Relaxed crystal structures

K4TeSe (P4/mmm), relaxed in r2SCAN+rVV10:
{"group": "P4/mmm", "cell": {"a": 5.558, "c": 7.903}, "sites": [["K", "4i", 0, 0.5, 0.2374], ["Se", "1a", 0, 0, 0], ["Te", "1d", 0.5, 0.5, 0.5]]}

Rb4TeSe (P21/m), relaxed in r2SCAN+rVV10:
{"group": "P2_1/m", "cell": {"a": 8.639, "b": 5.391, "c": 10.628, "beta": 90.84}, "sites": [["Te", "2e", 0.2462, 0.25, 0.1186], ["Se", "2e", 0.7492, 0.25, 0.3921], ["Rb", "2e", 0.1452, 0.25, 0.4386], ["Rb", "2e", 0.6606, 0.25, 0.0843], ["Rb", "2e", 0.0317, 0.25, 0.8121], ["Rb", "2e", 0.5268, 0.25, 0.6685]]}

Rb2TeSe (Pmmn), relaxed in r2SCAN+rVV10:
{"group": "Pmmn", "origin": 1, "cell": {"a": 5.401, "b": 9.796, "c": 6.664}, "sites": [["Rb", "4e", 0, 0.2997, 0.2715], ["Se", "2a", 0, 0, 0.5587], ["Te", "2a", 0, 0, 0.9488]]}

Hg3Te2Se (P42/mmc), relaxed in r2SCAN+rVV10:
{"group": "P4_2/mmc", "cell": {"a": 8.031, "c": 7.638}, "sites": [["Hg", "4j", 0.2399, 0, 0], ["Hg", "2f", 0.5, 0.5, 0.25], ["Te", "4k", 0.2415, 0.5, 0.5], ["Se", "2e", 0, 0, 0.25]]}

Cs2TeSe3 (P-3), relaxed in r2SCAN+rVV10:
{"group": "P-3", "cell": {"a": 8.412, "c": 8.67}, "sites": [["Cs", "1a", 0, 0, 0], ["Cs", "1b", 0, 0, 0.5], ["Cs", "2d", "1/3", "2/3", 0.6126], ["Te", "2d", "1/3", "2/3", 0.1375], ["Se", "6g", 0.2778, 0.3758, 0.26]]}

Cs2TeSe3 (P21/c), relaxed in r2SCAN+rVV10:
{"group": "P2_1/c", "cell": {"a": 10.336, "b": 12.955, "c": 17.365, "beta": 124.75}, "sites": [["Cs", "4e", 0.1192, 0.232, 0.0809], ["Cs", "4e", 0.3035, 0.0854, 0.3677], ["Cs", "4e", 0.319, 0.6375, 0.6446], ["Cs", "4e", 0.3794, 0.6398, 0.4111], ["Te", "4e", 0.034, 0.1184, 0.7934], ["Te", "4e", 0.2929, 0.5257, 0.114], ["Se", "4e", 0.0438, 0.7115, 0.1772], ["Se", "4e", 0.0751, 0.0115, 0.9259], ["Se", "4e", 0.2443, 0.639, 0.9831], ["Se", "4e", 0.2985, 0.1369, 0.8217], ["Se", "4e", 0.4368, 0.1251, 0.6068], ["Se", "4e", 0.496, 0.1178, 0.2428]]}
